Relaxed surfaces of Hf5Si3 (P63/mcm)

Miller indices refer to the conventional cell with roughly a = 7.8 Å, c = 5.5 Å. A slab's termination, or an adsorbate's site, needn't be the most stable one. Unless it was free, the lattice is the bulk crystal's, which may come from another functional.

A (0001) slab (20 Hf and 12 Si atoms), relaxed in RPBE with the first 18 atoms held:
32
Lattice="7.9395 0 0 -3.9697 6.8758 0 0 0 24.711" pbc="T T F"
Hf 3.97 2.292 6.281
Hf 0 4.584 6.281
Si 4.8 0 7.525
Si 1.57 2.719 7.525
Si -2.4 4.157 7.525
Hf 1.98 0 7.804
Hf -0.99 1.715 7.804
Hf 2.98 5.161 7.804
Hf 3.97 2.292 9.025
Hf 0 4.584 9.025
Si 3.101 0 10.412
Hf 5.932 0 10.412
Hf 1.004 1.739 10.412
Si -1.551 2.686 10.412
Si 2.419 4.19 10.412
Hf -2.966 5.137 10.412
Hf 3.97 2.292 11.799
Hf 0 4.584 11.799
Hf 1.996 0 13.112
Hf -0.998 1.729 13.112
Hf 2.972 5.147 13.112
Si 4.823 0 13.175
Si 1.558 2.699 13.175
Si -2.412 4.177 13.175
Hf 3.97 2.292 14.755
Hf 0 4.584 14.755
Hf 5.943 0 15.748
Hf 0.998 1.729 15.748
Hf -2.972 5.147 15.748
Si 3.052 0 15.936
Si -1.526 2.643 15.936
Si 2.444 4.232 15.936

A (0001) slab with N added as an adsorbate (20 Hf, 1 N and 12 Si atoms), relaxed in RPBE with the first 22 atoms held:
33
Lattice="7.9395 0 0 -3.9697 6.8758 0 0 0 24.711" pbc="T T F"
Si 3.051 0 6.237
Si -1.526 2.642 6.237
Si 2.444 4.234 6.237
Hf 5.932 0 6.43
Hf 1.004 1.739 6.43
Hf -2.966 5.137 6.43
Hf 3.97 2.292 7.435
Hf 0 4.584 7.435
Hf 2.008 0 9.025
Si 4.838 0 9.025
Hf -1.004 1.739 9.025
Si 1.551 2.686 9.025
Si -2.419 4.19 9.025
Hf 2.966 5.137 9.025
Hf 3.97 2.292 10.412
Hf 0 4.584 10.412
Si 3.101 0 11.799
Hf 5.932 0 11.799
Hf 1.004 1.739 11.799
Si -1.551 2.686 11.799
Si 2.419 4.19 11.799
Hf -2.966 5.137 11.799
Hf 3.965 2.274 13.267
Hf 0.018 4.579 13.267
Hf 1.986 -0.001 14.405
Hf 2.977 5.155 14.405
Hf -0.988 1.711 14.547
Si -2.445 4.234 14.453
Si 1.606 2.716 14.796
Si 0.815 6.843 14.796
Hf 4.318 2.348 16.094
Hf -0.223 4.31 16.094
N -1.658 2.873 16.326

A (0001) slab with N added as an adsorbate (20 Hf, 1 N and 12 Si atoms), relaxed in RPBE with the first 22 atoms held:
33
Lattice="7.9395 0 0 -3.9697 6.8758 0 0 0 24.711" pbc="T T F"
Si 3.051 0 6.237
Si -1.526 2.642 6.237
Si 2.444 4.234 6.237
Hf 5.932 0 6.43
Hf 1.004 1.739 6.43
Hf -2.966 5.137 6.43
Hf 3.97 2.292 7.435
Hf 0 4.584 7.435
Hf 2.008 0 9.025
Si 4.838 0 9.025
Hf -1.004 1.739 9.025
Si 1.551 2.686 9.025
Si -2.419 4.19 9.025
Hf 2.966 5.137 9.025
Hf 3.97 2.292 10.412
Hf 0 4.584 10.412
Si 3.101 0 11.799
Hf 5.932 0 11.799
Hf 1.004 1.739 11.799
Si -1.551 2.686 11.799
Si 2.419 4.19 11.799
Hf -2.966 5.137 11.799
Hf 3.97 2.291 13.204
Hf -0.001 4.583 13.204
Hf 7.005 1.616 14.516
Hf 3.034 5.255 14.515
Hf -2.103 6.874 14.516
Si 1.623 2.812 14.691
Si 5.594 4.06 14.696
Si 0.719 6.874 14.696
N 3.968 6.873 15.339
Hf 3.967 2.291 15.945
Hf 0.001 4.581 15.945

A (0001) slab (20 Hf and 12 Si atoms), relaxed in RPBE with the first 22 atoms held:
32
Lattice="7.9395 0 0 -3.9697 6.8758 0 0 0 24.711" pbc="T T F"
Si 3.051 0 6.237
Si -1.526 2.642 6.237
Si 2.444 4.234 6.237
Hf 5.932 0 6.43
Hf 1.004 1.739 6.43
Hf -2.966 5.137 6.43
Hf 3.97 2.292 7.435
Hf 0 4.584 7.435
Hf 2.008 0 9.025
Si 4.838 0 9.025
Hf -1.004 1.739 9.025
Si 1.551 2.686 9.025
Si -2.419 4.19 9.025
Hf 2.966 5.137 9.025
Hf 3.97 2.292 10.412
Hf 0 4.584 10.412
Si 3.101 0 11.799
Hf 5.932 0 11.799
Hf 1.004 1.739 11.799
Si -1.551 2.686 11.799
Si 2.419 4.19 11.799
Hf -2.966 5.137 11.799
Hf 3.964 2.29 13.234
Hf 0.005 4.588 13.234
Hf 1.981 0.002 14.415
Hf -0.996 1.725 14.427
Hf 2.977 5.161 14.415
Si 1.572 2.72 14.731
Si -2.407 4.169 14.669
Si 0.828 6.875 14.731
Hf 4.001 2.307 15.97
Hf -0.029 4.564 15.97

A (11-22) slab (40 Hf and 24 Si atoms), relaxed in RPBE:
64
Lattice="9.6865 0 0 0 13.7516 0 0 0 23.1015" pbc="T T F"
Si 6.577 0 7.667
Hf 1.699 1.728 7.851
Si 5.878 4.203 7.892
Si 5.878 9.549 7.892
Hf 1.699 12.024 7.851
Hf 7.862 2.355 8.025
Hf 3.121 4.564 8.035
Hf 3.121 9.187 8.035
Hf 7.862 11.397 8.025
Si 0.416 4.138 8.326
Si 0.416 9.613 8.326
Hf 5.643 6.876 8.376
Hf 0.673 6.876 8.496
Si 9.39 0 8.636
Hf 4.807 1.745 8.758
Hf 4.807 12.006 8.758
Si 3.205 6.876 9.663
Hf 8.007 5.133 9.831
Hf 8.007 8.619 9.831
Si 2.713 2.705 10.192
Si 2.713 11.046 10.192
Hf 2.377 0 10.436
Hf 9.585 2.243 10.356
Hf 4.743 4.63 10.424
Hf 4.743 9.122 10.424
Hf 9.585 11.509 10.356
Hf 7.146 0 10.477
Si 6.827 2.708 10.65
Si 6.827 11.043 10.65
Hf 1.549 5.12 10.99
Hf 1.549 8.631 10.99
Si 6.33 6.876 11.112
Si 9.64 0 11.99
Hf 4.734 1.755 12.111
Hf 4.734 11.996 12.111
Si 9.142 4.168 12.451
Si 9.142 9.584 12.451
Hf 8.823 6.876 12.625
Hf 1.54 2.246 12.678
Hf 6.385 4.633 12.745
Hf 3.906 6.876 12.665
Hf 6.385 9.119 12.745
Hf 1.54 11.505 12.678
Si 3.57 4.171 12.91
Si 3.57 9.581 12.91
Hf 7.962 1.743 13.271
Hf 7.962 12.008 13.271
Si 3.078 0 13.438
Hf 1.476 5.131 14.344
Hf 1.476 8.621 14.344
Si 6.579 6.876 14.466
Hf 5.61 0 14.606
Hf 0.64 0 14.725
Si 5.867 2.737 14.775
Si 5.867 11.014 14.775
Hf 3.162 2.311 15.066
Hf 8.108 4.521 15.077
Hf 8.108 9.231 15.077
Hf 3.162 11.44 15.066
Si 0.405 2.673 15.209
Si 0.405 11.078 15.209
Hf 4.584 5.148 15.25
Hf 4.584 8.603 15.25
Si 9.393 6.876 15.435

A (11-22) slab with N added as an adsorbate (40 Hf, 1 N and 24 Si atoms), relaxed in RPBE with the first 35 atoms held:
65
Lattice="9.6865 0 0 0 13.7516 0 0 0 23.1015" pbc="T T F"
Si 6.577 0 6.417
Hf 1.699 1.728 6.601
Si 5.878 4.203 6.642
Si 5.878 9.549 6.642
Hf 1.699 12.024 6.601
Hf 7.862 2.355 6.775
Hf 3.121 4.564 6.785
Hf 3.121 9.187 6.785
Hf 7.862 11.397 6.775
Si 0.416 4.138 7.076
Hf 5.643 6.876 7.126
Si 0.416 9.613 7.076
Hf 0.673 6.876 7.246
Si 9.39 0 7.386
Hf 4.807 1.745 7.508
Hf 4.807 12.006 7.508
Si 3.205 6.876 8.413
Hf 8.007 5.133 8.581
Hf 8.007 8.619 8.581
Si 2.713 2.705 8.942
Si 2.713 11.046 8.942
Hf 9.585 2.243 9.106
Hf 9.585 11.509 9.106
Hf 2.377 0 9.186
Hf 7.146 0 9.227
Hf 4.743 4.63 9.174
Hf 4.743 9.122 9.174
Si 6.827 2.708 9.4
Si 6.827 11.043 9.4
Hf 1.549 5.12 9.74
Hf 1.549 8.631 9.74
Si 6.33 6.876 9.862
Si 9.64 0 10.74
Hf 4.734 1.755 10.861
Hf 4.734 11.996 10.861
Si 9.147 4.171 11.201
Si 9.147 9.581 11.201
Hf 8.836 6.876 11.339
Hf 1.532 2.251 11.436
Hf 3.87 6.876 11.353
Hf 1.532 11.5 11.436
Hf 6.382 4.691 11.512
Hf 6.382 9.06 11.512
Si 3.571 4.158 11.661
Si 3.571 9.594 11.661
Hf 7.964 1.743 12.017
Hf 7.964 12.008 12.017
Si 3.083 0 12.175
Hf 1.499 5.226 13.101
Hf 1.499 8.526 13.101
Hf 5.617 0 13.345
Si 6.762 6.876 13.375
Hf 0.654 0 13.485
Si 5.867 2.757 13.522
Si 5.867 10.994 13.522
N 3.095 6.876 13.648
Hf 3.2 2.29 13.809
Hf 8.154 4.415 13.808
Hf 8.154 9.337 13.808
Hf 3.2 11.461 13.809
Si 0.496 2.686 13.999
Hf 4.53 5.266 13.967
Hf 4.53 8.486 13.967
Si 0.496 11.066 13.999
Si 9.22 6.876 14.174

A (11-22) slab with N added as an adsorbate (40 Hf, 1 N and 24 Si atoms), relaxed in RPBE with the first 35 atoms held:
65
Lattice="9.6865 0 0 0 13.7516 0 0 0 23.1015" pbc="T T F"
Si 6.577 0 6.417
Hf 1.699 1.728 6.601
Si 5.878 4.203 6.642
Si 5.878 9.549 6.642
Hf 1.699 12.024 6.601
Hf 7.862 2.355 6.775
Hf 3.121 4.564 6.785
Hf 3.121 9.187 6.785
Hf 7.862 11.397 6.775
Si 0.416 4.138 7.076
Hf 5.643 6.876 7.126
Si 0.416 9.613 7.076
Hf 0.673 6.876 7.246
Si 9.39 0 7.386
Hf 4.807 1.745 7.508
Hf 4.807 12.006 7.508
Si 3.205 6.876 8.413
Hf 8.007 5.133 8.581
Hf 8.007 8.619 8.581
Si 2.713 2.705 8.942
Si 2.713 11.046 8.942
Hf 9.585 2.243 9.106
Hf 9.585 11.509 9.106
Hf 2.377 0 9.186
Hf 7.146 0 9.227
Hf 4.743 4.63 9.174
Hf 4.743 9.122 9.174
Si 6.827 2.708 9.4
Si 6.827 11.043 9.4
Hf 1.549 5.12 9.74
Hf 1.549 8.631 9.74
Si 6.33 6.876 9.862
Si 9.64 0 10.74
Hf 4.734 1.755 10.861
Hf 4.734 11.996 10.861
Si 9.152 4.178 11.198
Si 9.152 9.574 11.198
Hf 1.529 2.214 11.447
Hf 3.901 6.876 11.41
Hf 8.821 6.876 11.366
Hf 1.529 11.537 11.447
Hf 6.381 4.645 11.485
Hf 6.381 9.107 11.485
Si 3.563 4.167 11.65
Si 3.563 9.585 11.65
Hf 7.944 1.765 12.035
Hf 7.945 11.987 12.035
Si 3.082 0 12.327
Hf 1.479 5.146 13.084
Hf 1.479 8.606 13.085
Si 6.571 6.876 13.201
N 7.927 0 13.317
Hf 5.778 0 13.392
Si 5.835 2.778 13.524
Si 5.835 10.974 13.524
Hf 0.358 0 13.572
Hf 3.154 2.352 13.838
Hf 8.099 4.537 13.81
Hf 8.099 9.214 13.81
Hf 3.154 11.4 13.838
Si 0.422 2.715 13.983
Hf 4.575 5.165 14.001
Hf 4.575 8.587 14.001
Si 0.422 11.037 13.984
Si 9.397 6.876 14.176

A (10-12) slab (30 Hf and 18 Si atoms), relaxed in RPBE:
48
Lattice="7.9395 0 0 0 14.829 0 0 0 22.156" pbc="T T F"
Si 1.513 5.022 7.659
Si 2.457 12.437 7.659
Hf 7.877 7.179 8.01
Hf 4.032 14.594 8.01
Hf 7.064 4.071 8.222
Hf 4.845 11.486 8.222
Si 4.841 2.478 8.419
Si 7.068 9.893 8.419
Hf 2.049 2.638 8.708
Hf 1.921 10.053 8.708
Hf 4.023 5.133 8.763
Hf 7.886 12.547 8.763
Hf 6.909 0.957 9.337
Hf 5 8.371 9.337
Si 1.567 0.015 9.373
Si 2.403 7.429 9.373
Si 6.391 6.079 10.027
Si 5.518 13.494 10.027
Hf 0.985 5.221 10.526
Hf 2.985 12.635 10.526
Hf 3.932 0.95 10.676
Hf 0.037 8.365 10.676
Si 3.128 3.634 11.078
Hf 5.891 3.634 11.078
Si 0.842 11.048 11.078
Hf 6.018 11.048 11.078
Hf 3.932 6.317 11.48
Hf 0.037 13.732 11.48
Hf 0.985 2.047 11.63
Hf 2.985 9.462 11.63
Si 6.391 1.189 12.129
Si 5.518 8.603 12.129
Hf 6.909 6.311 12.819
Si 1.567 7.253 12.783
Hf 5 13.726 12.819
Si 2.403 14.668 12.783
Hf 4.023 2.135 13.393
Hf 2.049 4.63 13.448
Hf 7.886 9.549 13.393
Hf 1.921 12.044 13.448
Si 4.841 4.79 13.737
Si 7.068 12.204 13.737
Hf 7.064 3.197 13.934
Hf 4.845 10.611 13.934
Hf 7.877 0.089 14.146
Hf 4.032 7.503 14.146
Si 1.513 2.246 14.497
Si 2.457 9.66 14.497

A (10-12) slab with N added as an adsorbate (30 Hf, 1 N and 18 Si atoms), relaxed in RPBE with the first 26 atoms held:
49
Lattice="7.9395 0 0 0 14.829 0 0 0 22.156" pbc="T T F"
Si 1.513 5.022 6.409
Si 2.457 12.437 6.409
Hf 7.877 7.179 6.76
Hf 4.032 14.594 6.76
Hf 7.064 4.071 6.972
Hf 4.845 11.486 6.972
Si 4.841 2.478 7.169
Si 7.068 9.893 7.169
Hf 2.049 2.638 7.458
Hf 4.023 5.133 7.513
Hf 1.921 10.053 7.458
Hf 7.886 12.547 7.513
Si 1.567 0.015 8.123
Hf 6.909 0.957 8.087
Si 2.403 7.429 8.123
Hf 5 8.371 8.087
Si 6.391 6.079 8.777
Si 5.518 13.494 8.777
Hf 0.985 5.221 9.276
Hf 2.985 12.635 9.276
Hf 3.932 0.95 9.426
Hf 0.037 8.365 9.426
Si 3.128 3.634 9.828
Hf 5.891 3.634 9.828
Si 0.842 11.048 9.828
Hf 6.018 11.048 9.828
Hf 3.94 6.317 10.228
Hf 0.039 13.732 10.248
Hf 0.959 2.049 10.38
Hf 2.985 9.461 10.378
Si 6.385 1.171 10.789
Si 5.518 8.603 10.879
Si 1.567 7.241 11.54
Si 2.391 14.664 11.528
Hf 6.902 6.309 11.55
Hf 5.012 13.839 11.716
Hf 7.882 9.563 12.137
Hf 4.033 2.05 12.206
Hf 2.068 4.614 12.206
Hf 1.94 12.018 12.187
Si 4.851 4.747 12.467
Si 7.06 12.208 12.511
Hf 6.956 3.038 12.728
Hf 4.838 10.607 12.68
Hf 7.767 0.08 12.94
N 5.873 1.038 12.867
Hf 4.037 7.488 12.894
Si 2.457 9.636 13.244
Si 1.462 2.254 13.266

A (0001) slab (20 Hf and 12 Si atoms), relaxed in r2SCAN with the first 16 atoms held:
32
Lattice="7.8629 0 0 -3.9315 6.8095 0 0 0 24.5884" pbc="T T F"
Si 3.021 0 6.238
Si -1.51 2.616 6.238
Si 2.421 4.193 6.238
Hf 5.873 0 6.416
Hf 0.995 1.723 6.416
Hf -2.936 5.086 6.416
Hf 3.931 2.27 7.423
Hf 0 4.54 7.423
Hf 1.988 0 8.99
Si 4.793 0 8.99
Hf -0.994 1.722 8.99
Si 1.535 2.659 8.99
Si -2.396 4.151 8.99
Hf 2.937 5.087 8.99
Hf 3.931 2.27 10.359
Hf 0 4.54 10.359
Si 3.071 0 11.708
Hf 5.882 0 11.694
Hf 0.99 1.715 11.694
Si -1.535 2.659 11.708
Si 2.396 4.15 11.708
Hf -2.941 5.094 11.694
Hf 3.931 2.27 13.129
Hf 0 4.54 13.129
Hf 1.961 0 14.3
Hf -0.98 1.698 14.3
Hf 2.951 5.112 14.3
Si 4.753 0 14.59
Si 1.555 2.693 14.59
Si -2.377 4.116 14.59
Hf 3.931 2.27 15.825
Hf 0 4.54 15.825

A (0001) slab (20 Hf and 12 Si atoms), relaxed in r2SCAN with the first 16 atoms held:
32
Lattice="7.8629 0 0 -3.9315 6.8095 0 0 0 24.5884" pbc="T T F"
Hf 3.931 2.27 6.282
Hf 0 4.54 6.282
Si 4.753 0 7.507
Si 1.555 2.693 7.507
Si -2.377 4.117 7.507
Hf 1.963 0 7.781
Hf -0.982 1.7 7.781
Hf 2.95 5.109 7.781
Hf 3.931 2.27 8.99
Hf 0 4.54 8.99
Si 3.07 0 10.359
Hf 5.874 0 10.359
Hf 0.994 1.722 10.359
Si -1.535 2.659 10.359
Si 2.396 4.151 10.359
Hf -2.937 5.087 10.359
Hf 3.931 2.27 11.749
Hf 0 4.54 11.749
Hf 1.978 0 13.036
Hf -0.989 1.713 13.036
Hf 2.943 5.097 13.036
Si 4.779 0 13.1
Si 1.542 2.67 13.1
Si -2.39 4.139 13.1
Hf 3.931 2.27 14.659
Hf 0 4.54 14.659
Hf 5.888 0 15.652
Hf 0.987 1.71 15.652
Hf -2.944 5.099 15.652
Si 3.022 0 15.822
Si -1.511 2.617 15.822
Si 2.42 4.192 15.822

A (0001) slab with H added as an adsorbate (1 H, 20 Hf and 12 Si atoms), relaxed in r2SCAN with the first 16 atoms held:
33
Lattice="7.8629 0 0 -3.9315 6.8095 0 0 0 24.5884" pbc="T T F"
Si 3.021 0 6.238
Si -1.51 2.616 6.238
Si 2.421 4.193 6.238
Hf 5.873 0 6.416
Hf 0.995 1.723 6.416
Hf -2.936 5.086 6.416
Hf 3.931 2.27 7.423
Hf 0 4.54 7.423
Hf 1.988 0 8.99
Si 4.793 0 8.99
Hf -0.994 1.722 8.99
Si 1.535 2.659 8.99
Si -2.396 4.151 8.99
Hf 2.937 5.087 8.99
Hf 3.931 2.27 10.359
Hf 0 4.54 10.359
Si 3.076 0 11.719
Hf 5.882 0 11.696
Hf 0.99 1.715 11.696
Si -1.538 2.663 11.719
Si 2.394 4.146 11.719
Hf -2.941 5.094 11.696
Hf 3.932 2.27 13.123
Hf 0 4.539 13.123
Hf 1.938 0 14.299
Hf -0.969 1.678 14.299
Hf 2.963 5.131 14.299
Si 4.741 0 14.58
Si 1.561 2.703 14.58
Si -2.37 4.106 14.582
H 0 0 15.023
Hf 3.93 2.269 15.819
Hf 0.001 4.54 15.819

A (0001) slab with H added as an adsorbate (1 H, 20 Hf and 12 Si atoms), relaxed in r2SCAN with the first 16 atoms held:
33
Lattice="7.8629 0 0 -3.9315 6.8095 0 0 0 24.5884" pbc="T T F"
Hf 3.931 2.27 6.282
Hf 0 4.54 6.282
Si 4.753 0 7.507
Si 1.555 2.693 7.507
Si -2.377 4.117 7.507
Hf 1.963 0 7.781
Hf -0.982 1.7 7.781
Hf 2.95 5.109 7.781
Hf 3.931 2.27 8.99
Hf 0 4.54 8.99
Si 3.07 0 10.359
Hf 5.874 0 10.359
Hf 0.994 1.722 10.359
Si -1.535 2.659 10.359
Si 2.396 4.151 10.359
Hf -2.937 5.087 10.359
Hf 3.932 2.27 11.754
Hf 0 4.54 11.754
Hf 1.975 0 13.028
Hf -0.987 1.71 13.028
Hf 2.944 5.099 13.028
Si 4.781 0 13.11
Si 1.541 2.669 13.111
Si -2.391 4.14 13.111
Hf 3.931 2.27 14.669
Hf 0 4.54 14.669
Hf 5.947 0 15.658
Hf 0.958 1.659 15.658
Hf -2.973 5.15 15.658
Si 3.056 0 15.808
Si -1.528 2.646 15.807
Si 2.404 4.163 15.808
H 0 0 16.449

A (0001) slab with N added as an adsorbate (20 Hf, 1 N and 12 Si atoms), relaxed in r2SCAN with the first 16 atoms held:
33
Lattice="7.8629 0 0 -3.9315 6.8095 0 0 0 24.5884" pbc="T T F"
Si 3.021 0 6.238
Si -1.51 2.616 6.238
Si 2.421 4.193 6.238
Hf 5.873 0 6.416
Hf 0.995 1.723 6.416
Hf -2.936 5.086 6.416
Hf 3.931 2.27 7.423
Hf 0 4.54 7.423
Hf 1.988 0 8.99
Si 4.793 0 8.99
Hf -0.994 1.722 8.99
Si 1.535 2.659 8.99
Si -2.396 4.151 8.99
Hf 2.937 5.087 8.99
Hf 3.931 2.27 10.359
Hf 0 4.54 10.359
Hf -2.957 5.122 11.648
Si 3.064 0.009 11.699
Hf 5.866 0.012 11.687
Hf 0.988 1.735 11.687
Si 2.392 4.16 11.699
Si -1.551 2.686 11.782
Hf 3.905 2.261 13.163
Hf 0.021 4.558 13.163
Hf 1.947 0.013 14.276
Si -2.426 4.202 14.321
Hf 2.947 5.13 14.276
Hf -0.989 1.713 14.437
Si 1.579 2.711 14.684
Si 0.794 6.798 14.684
Hf 4.246 2.357 15.947
Hf -0.233 4.311 15.947
N -1.675 2.901 16.15

A (0001) slab with N added as an adsorbate (20 Hf, 1 N and 12 Si atoms), relaxed in r2SCAN with the first 16 atoms held:
33
Lattice="7.8629 0 0 -3.9315 6.8095 0 0 0 24.5884" pbc="T T F"
Si 3.021 0 6.238
Si -1.51 2.616 6.238
Si 2.421 4.193 6.238
Hf 5.873 0 6.416
Hf 0.995 1.723 6.416
Hf -2.936 5.086 6.416
Hf 3.931 2.27 7.423
Hf 0 4.54 7.423
Hf 1.988 0 8.99
Si 4.793 0 8.99
Hf -0.994 1.722 8.99
Si 1.535 2.659 8.99
Si -2.396 4.151 8.99
Hf 2.937 5.087 8.99
Hf 3.931 2.27 10.359
Hf 0 4.54 10.359
Si 3.064 0 11.729
Hf 5.874 0 11.677
Hf 0.994 1.722 11.677
Si -1.532 2.654 11.728
Si 2.399 4.156 11.729
Hf -2.937 5.087 11.677
Hf 3.932 2.27 13.106
Hf 0 4.539 13.106
Hf 1.85 0 14.396
Hf -0.925 1.602 14.395
Hf 3.006 5.207 14.396
Si 4.641 0 14.582
Si 1.611 2.79 14.582
Si -2.32 4.018 14.583
N 0 0 15.202
Hf 3.931 2.269 15.811
Hf 0.001 4.54 15.811

A (11-22) slab with H added as an adsorbate (1 H, 40 Hf and 24 Si atoms), relaxed in r2SCAN with the first 32 atoms held:
65
Lattice="9.5836 0 0 0 13.619 0 0 0 23.0056" pbc="T T F"
Si 6.474 0 6.41
Hf 1.66 1.717 6.593
Si 5.802 4.159 6.642
Si 5.802 9.46 6.642
Hf 1.66 11.902 6.593
Hf 7.765 2.322 6.762
Hf 3.072 4.523 6.78
Hf 3.072 9.096 6.78
Hf 7.765 11.297 6.762
Si 0.394 4.099 7.064
Hf 5.573 6.809 7.115
Si 0.394 9.52 7.064
Hf 0.643 6.809 7.22
Si 9.293 0 7.384
Hf 4.733 1.73 7.486
Hf 4.733 11.889 7.486
Si 3.148 6.809 8.375
Hf 7.902 5.082 8.555
Hf 7.902 8.536 8.555
Si 2.666 2.679 8.91
Si 2.666 10.94 8.91
Hf 2.321 0 9.145
Hf 9.462 2.227 9.074
Hf 4.673 4.588 9.141
Hf 4.673 9.031 9.141
Hf 9.462 11.392 9.074
Hf 7.048 0 9.18
Si 6.731 2.679 9.36
Si 6.731 10.94 9.36
Hf 1.511 5.073 9.696
Hf 1.511 8.546 9.696
Si 6.245 6.809 9.822
Si 9.508 0 10.689
Hf 4.661 1.74 10.821
Hf 4.661 11.879 10.821
Si 9.025 4.126 11.142
Si 9.025 9.493 11.142
Hf 3.846 6.809 11.342
Hf 8.711 6.809 11.293
Hf 1.502 2.225 11.366
Hf 6.3 4.578 11.421
Hf 6.3 9.041 11.421
Hf 1.502 11.393 11.366
Si 3.525 4.139 11.63
Si 3.525 9.48 11.63
Hf 7.848 1.729 11.962
Hf 7.848 11.89 11.962
Si 3.025 0 12.148
Hf 1.415 5.089 12.983
Hf 1.415 8.53 12.983
Si 6.551 6.809 13.096
Hf 5.524 0 13.309
Hf 0.594 0 13.395
Si 5.755 2.734 13.448
Si 5.755 10.885 13.448
Hf 3.099 2.293 13.733
Hf 7.984 4.467 13.739
Hf 7.984 9.152 13.739
Hf 3.099 11.325 13.733
Si 0.377 2.657 13.864
Si 0.377 10.962 13.864
Hf 4.511 5.237 13.966
Hf 4.511 8.382 13.966
Si 9.243 6.809 14.061
H 4.314 6.809 15.21

A (11-22) slab with H added as an adsorbate (1 H, 40 Hf and 24 Si atoms), relaxed in r2SCAN with the first 32 atoms held:
65
Lattice="9.5836 0 0 0 13.619 0 0 0 23.0056" pbc="T T F"
Si 6.474 0 6.41
Hf 1.66 1.717 6.593
Si 5.802 4.159 6.642
Si 5.802 9.46 6.642
Hf 1.66 11.902 6.593
Hf 7.765 2.322 6.762
Hf 3.072 4.523 6.78
Hf 3.072 9.096 6.78
Hf 7.765 11.297 6.762
Si 0.394 4.099 7.064
Hf 5.573 6.809 7.115
Si 0.394 9.52 7.064
Hf 0.643 6.809 7.22
Si 9.293 0 7.384
Hf 4.733 1.73 7.486
Hf 4.733 11.889 7.486
Si 3.148 6.809 8.375
Hf 7.902 5.082 8.555
Hf 7.902 8.536 8.555
Si 2.666 2.679 8.91
Si 2.666 10.94 8.91
Hf 2.321 0 9.145
Hf 9.462 2.227 9.074
Hf 4.673 4.588 9.141
Hf 4.673 9.031 9.141
Hf 9.462 11.392 9.074
Hf 7.048 0 9.18
Si 6.731 2.679 9.36
Si 6.731 10.94 9.36
Hf 1.511 5.073 9.696
Hf 1.511 8.546 9.696
Si 6.245 6.809 9.822
Si 9.51 13.616 10.678
Hf 4.661 1.726 10.802
Hf 4.665 11.88 10.811
Si 9.025 9.49 11.145
Si 9.028 4.13 11.157
Hf 8.707 6.813 11.315
Hf 1.496 2.218 11.371
Hf 6.297 4.577 11.426
Hf 3.851 6.805 11.362
Hf 6.295 9.043 11.434
Hf 1.496 11.391 11.363
Si 3.504 4.122 11.575
Si 3.507 9.486 11.592
Hf 7.854 11.891 11.95
Hf 7.85 1.72 11.951
Si 3.023 13.612 12.119
Hf 1.443 5.048 13.049
Hf 1.44 8.54 13.013
Si 6.472 6.82 13.104
Hf 5.514 0.002 13.286
Si 5.772 2.701 13.441
Si 5.786 10.915 13.448
Hf 0.61 13.61 13.383
Hf 3.071 2.294 13.738
Hf 7.979 4.501 13.741
Hf 8.001 9.133 13.737
Hf 3.104 11.334 13.719
Si 0.314 2.618 13.842
Hf 4.552 5.085 13.874
Hf 4.516 8.534 13.906
Si 0.376 10.966 13.869
Si 9.295 6.805 14.086
H 2.803 4.237 14.508

A (11-22) slab with N added as an adsorbate (40 Hf, 1 N and 24 Si atoms), relaxed in r2SCAN with the first 32 atoms held:
65
Lattice="9.5836 0 0 0 13.619 0 0 0 23.0056" pbc="T T F"
Si 6.474 0 6.41
Hf 1.66 1.717 6.593
Si 5.802 4.159 6.642
Si 5.802 9.46 6.642
Hf 1.66 11.902 6.593
Hf 7.765 2.322 6.762
Hf 3.072 4.523 6.78
Hf 3.072 9.096 6.78
Hf 7.765 11.297 6.762
Si 0.394 4.099 7.064
Hf 5.573 6.809 7.115
Si 0.394 9.52 7.064
Hf 0.643 6.809 7.22
Si 9.293 0 7.384
Hf 4.733 1.73 7.486
Hf 4.733 11.889 7.486
Si 3.148 6.809 8.375
Hf 7.902 5.082 8.555
Hf 7.902 8.536 8.555
Si 2.666 2.679 8.91
Si 2.666 10.94 8.91
Hf 2.321 0 9.145
Hf 9.462 2.227 9.074
Hf 4.673 4.588 9.141
Hf 4.673 9.031 9.141
Hf 9.462 11.392 9.074
Hf 7.048 0 9.18
Si 6.731 2.679 9.36
Si 6.731 10.94 9.36
Hf 1.511 5.073 9.696
Hf 1.511 8.546 9.696
Si 6.245 6.809 9.822
Si 9.522 0 10.693
Hf 4.658 1.746 10.813
Hf 4.658 11.873 10.813
Si 9.025 4.134 11.142
Si 9.025 9.485 11.142
Hf 3.807 6.809 11.301
Hf 8.716 6.809 11.288
Hf 1.489 2.228 11.375
Hf 1.489 11.391 11.375
Hf 6.287 4.653 11.455
Hf 6.287 8.966 11.455
Si 3.507 4.12 11.598
Si 3.507 9.499 11.598
Hf 7.856 1.727 11.947
Hf 7.856 11.892 11.947
Si 3.029 0 12.119
Hf 1.459 5.176 13.018
Hf 1.459 8.443 13.018
Hf 5.535 0 13.277
Si 6.667 6.809 13.31
Hf 0.615 0 13.407
Si 5.78 2.73 13.441
Si 5.78 10.889 13.441
N 3.039 6.809 13.551
Hf 3.14 2.274 13.72
Hf 8.04 4.372 13.722
Hf 8.04 9.247 13.722
Hf 3.14 11.345 13.72
Si 0.465 2.662 13.91
Hf 4.458 5.214 13.885
Hf 4.458 8.405 13.885
Si 0.465 10.957 13.91
Si 9.095 6.809 14.086
